Relaxed surfaces of Sc3Ni6Al2 (Im-3m)

Miller indices refer to the conventional cell with roughly a = 8.6 Å. A slab's termination, or an adsorbate's site, needn't be the most stable one. Unless it was free, the lattice is the bulk crystal's, which may come from another functional.

A (110) slab (8 Al, 24 Ni and 12 Sc atoms), relaxed in r2SCAN with the first 15 atoms held:
44
Lattice="7.411 0 0 -2.4703 6.9871 0 0 0 25.2406" pbc="T T F"
Al 1.235 1.747 10.476
Al 3.705 5.24 10.476
Ni 4.941 0.064 11.447
Ni 6.527 2.308 11.447
Ni -1.586 4.68 11.447
Ni 0 6.923 11.447
Ni 0 0 11.558
Sc 3.909 2.477 11.74
Sc 1.032 4.511 11.74
Al 3.705 0 13.501
Ni 5.825 1.122 13.501
Sc 1.032 1.46 13.501
Al -1.235 3.494 13.501
Sc 3.909 5.528 13.501
Ni -0.884 5.866 13.501
Al 3.705 0 7.306
Al -1.235 3.494 7.306
Sc 1.496 2.116 7.47
Sc 3.445 4.871 7.47
Ni 4.053 2.374 7.596
Ni 0.887 4.613 7.596
Sc 5.947 1.035 9.206
Sc -1.007 5.952 9.206
Ni 2.47 3.494 9.376
Ni 3.311 1.141 9.481
Ni -0.028 3.502 9.481
Ni 4.968 3.485 9.481
Ni 1.63 5.846 9.481
Sc 3.886 2.493 15.234
Sc 1.055 4.495 15.234
Ni 0 0 15.479
Ni 4.956 0.069 15.556
Ni 6.528 2.291 15.556
Ni -1.587 4.696 15.556
Ni -0.015 6.918 15.556
Al 1.223 1.729 16.603
Al 3.718 5.258 16.603
Ni 3.458 1.231 17.35
Ni 4.933 3.317 17.35
Ni 0.008 3.67 17.35
Ni 1.483 5.756 17.35
Ni 2.47 3.494 17.419
Sc 5.91 1.061 17.734
Sc -0.969 5.926 17.734

A (100) slab (12 Al, 36 Ni and 18 Sc atoms), relaxed in r2SCAN with the first 22 atoms held:
66
Lattice="8.5575 0 0 0 8.5575 0 0 0 26.3626" pbc="T T F"
Ni 4.279 1.374 11.729
Ni 1.374 4.279 11.729
Ni 7.184 4.279 11.729
Ni 4.279 7.184 11.729
Sc 4.279 4.279 12.143
Al 2.139 2.139 12.494
Al 6.418 2.139 12.494
Al 2.139 6.418 12.494
Al 6.418 6.418 12.494
Sc 0 0 12.846
Ni 2.905 0 13.26
Ni 5.652 0 13.26
Ni 0 2.905 13.26
Ni 0 5.652 13.26
Ni 1.374 1.374 14.634
Ni 7.184 1.374 14.634
Sc 4.279 1.788 14.634
Sc 1.788 4.279 14.634
Sc 6.77 4.279 14.634
Sc 4.279 6.77 14.634
Ni 1.374 7.184 14.634
Ni 7.184 7.184 14.634
Ni 2.879 0 7.73
Ni 5.679 0 7.73
Ni 0 2.879 7.73
Ni 0 5.679 7.73
Sc 0 0 7.791
Al 2.149 2.149 8.151
Al 6.409 2.149 8.151
Al 2.149 6.409 8.151
Al 6.409 6.409 8.151
Sc 4.279 4.279 8.647
Ni 4.279 1.447 9.02
Ni 1.447 4.279 9.02
Ni 7.111 4.279 9.02
Ni 4.279 7.111 9.02
Sc 2.483 0 10.324
Sc 6.075 0 10.324
Sc 0 2.483 10.324
Sc 0 6.075 10.324
Ni 2.898 2.898 10.368
Ni 5.66 2.898 10.368
Ni 2.898 5.66 10.368
Ni 5.66 5.66 10.368
Ni 2.895 0 16.011
Ni 5.662 0 16.011
Ni 0 2.895 16.011
Ni 0 5.662 16.011
Sc 0 0 16.462
Al 2.133 2.133 16.778
Al 6.424 2.133 16.778
Al 2.133 6.424 16.778
Al 6.424 6.424 16.778
Sc 4.279 4.279 17.076
Ni 4.279 1.34 17.589
Ni 1.34 4.279 17.589
Ni 7.218 4.279 17.589
Ni 4.279 7.218 17.589
Sc 2.531 0 18.778
Sc 6.026 0 18.778
Sc 0 2.531 18.778
Ni 2.958 2.958 18.815
Ni 5.6 2.958 18.815
Ni 2.958 5.6 18.815
Ni 5.6 5.6 18.815
Sc 0 6.026 18.778

A (211) slab (12 Al, 36 Ni and 18 Sc atoms), relaxed in r2SCAN with the first 25 atoms held:
66
Lattice="7.411 0 0 0 12.1021 0 0 0 26.8403" pbc="T T F"
Sc 5.973 4.29 11.961
Sc 5.973 7.812 11.961
Ni 5.825 0 12.065
Ni 3.355 3.997 12.13
Ni 3.355 8.105 12.13
Sc 1.032 0 12.403
Al 1.235 3.026 12.69
Al 1.235 9.077 12.69
Sc 1.438 6.051 12.978
Ni 6.527 2.054 13.251
Ni 4.056 6.051 13.316
Ni 6.527 10.048 13.251
Sc 3.909 1.761 13.42
Sc 3.909 10.341 13.42
Al 6.176 0 14.437
Ni 4.941 3.997 14.373
Ni 2.47 4.108 14.437
Al 6.176 6.051 14.437
Ni 2.47 7.994 14.437
Ni 4.941 8.105 14.373
Ni 0 3.997 14.502
Ni 0 8.105 14.502
Sc 1.032 1.761 15.454
Sc 1.032 10.341 15.454
Ni 0.884 6.051 15.559
Al 1.205 0 7.495
Sc 3.378 1.809 8.519
Sc 3.378 10.293 8.519
Ni 0.837 1.969 8.775
Ni 0.837 10.133 8.775
Al 6.159 3.063 9.057
Al 6.159 9.039 9.057
Sc 6.37 0 9.505
Ni 1.588 0 9.878
Ni 4.046 3.846 9.853
Ni 4.046 8.256 9.853
Sc 1.467 4.214 9.95
Sc 1.467 7.888 9.95
Al 3.711 6.051 10.751
Al 3.712 0 10.937
Ni 2.467 2.055 10.882
Ni 2.467 10.047 10.882
Ni 4.965 2.008 10.963
Ni 7.378 1.981 10.963
Ni 4.965 10.095 10.963
Ni 7.378 10.121 10.963
Ni 5.825 2.077 15.596
Ni 5.825 10.026 15.596
Sc 3.414 6.051 15.884
Al 3.718 3.074 16.231
Al 3.718 9.028 16.231
Sc 3.878 0 16.409
Ni 1.486 3.899 16.663
Ni 1.486 8.203 16.663
Ni 6.543 0 16.791
Sc 6.425 4.222 16.896
Sc 6.425 7.88 16.896
Ni 0.026 2.055 17.71
Ni 0.026 10.047 17.71
Ni 4.969 1.789 17.849
Ni 2.479 1.965 17.823
Ni 2.479 10.138 17.823
Ni 4.969 10.313 17.849
Al 1.252 0 18.014
Ni 3.551 0 18.807
Sc 6.006 0 19.243

A (310) slab (16 Al, 48 Ni and 24 Sc atoms), relaxed in r2SCAN with the first 35 atoms held:
88
Lattice="8.5575 0 0 -4.2787 13.5305 0 0 0 26.7741" pbc="T T F"
Sc 0 3.049 11.206
Sc 4.279 10.037 11.651
Ni 1.374 0.919 11.944
Ni 7.184 0.919 11.944
Sc 2.491 5.412 11.993
Sc 6.066 5.412 11.993
Ni -1.374 9.906 12.043
Ni 1.374 9.906 12.043
Al -2.139 12.177 11.993
Al 2.139 12.177 11.993
Sc 4.279 0.788 12.336
Sc 0 7.775 12.781
Ni 4.279 3.675 12.862
Ni 2.905 8.168 12.912
Ni 5.652 8.168 12.912
Ni 4.279 12.662 12.962
Al 2.139 2.706 13.347
Al 6.418 2.706 13.347
Ni 4.279 6.281 13.731
Ni 0 1.737 13.831
Ni -2.905 10.774 13.781
Ni 2.905 10.774 13.781
Sc 0 11.167 13.912
Sc 0 4.624 14.357
Ni -1.374 9.037 14.65
Ni 1.374 9.037 14.65
Sc 1.788 0 14.7
Sc 6.77 0 14.7
Ni 2.905 4.494 14.75
Ni 5.652 4.494 14.75
Al -2.139 6.765 14.7
Al 2.139 6.765 14.7
Sc 4.279 8.906 15.042
Sc 4.279 2.363 15.487
Ni 4.279 11.793 15.568
Ni 0 0.905 7.779
Al -2.135 13.45 7.897
Al 2.135 13.45 7.897
Ni 0 3.432 8.603
Ni 0 12.625 8.563
Sc 4.279 1.897 8.989
Al 2.13 4.091 9.242
Al 6.428 4.091 9.242
Sc -1.668 10.807 9.296
Sc 1.668 10.807 9.296
Ni 1.519 1.777 9.366
Ni 7.038 1.777 9.366
Ni 2.94 6.235 9.478
Ni 5.618 6.235 9.478
Sc 0 6.284 9.494
Sc 4.279 13.227 10.036
Ni 2.901 0.034 10.236
Ni 5.657 0.034 10.236
Ni 0 9.081 10.242
Ni 4.279 4.441 10.273
Al -2.117 8.099 10.578
Al 2.117 8.099 10.578
Ni 0 11.676 11.011
Ni 2.91 2.652 11.098
Ni 5.647 2.652 11.098
Ni 4.279 7.185 11.203
Ni 1.353 2.768 15.633
Ni 7.204 2.768 15.633
Ni 0 7.271 15.663
Al -2.145 10.802 16.044
Al 2.145 10.802 16.044
Ni 0 0.914 16.491
Ni -1.352 5.389 16.476
Ni 1.352 5.389 16.476
Sc 4.279 5.768 16.612
Ni 0 9.775 16.566
Sc 0 12.786 16.949
Ni 2.997 3.65 17.224
Ni 5.561 3.65 17.224
Sc -1.734 8.13 17.296
Sc 1.734 8.13 17.296
Al 2.121 1.406 17.495
Al 6.436 1.406 17.495
Ni -2.939 12.597 17.48
Ni 2.939 12.597 17.48
Sc 0 3.582 17.664
Sc 4.279 10.511 18.041
Ni 4.279 1.76 18.211
Ni -1.333 10.924 18.22
Ni 1.333 10.924 18.22
Ni -1.251 13.313 18.989
Ni 1.251 13.313 18.989
Sc 0 0.211 19.139
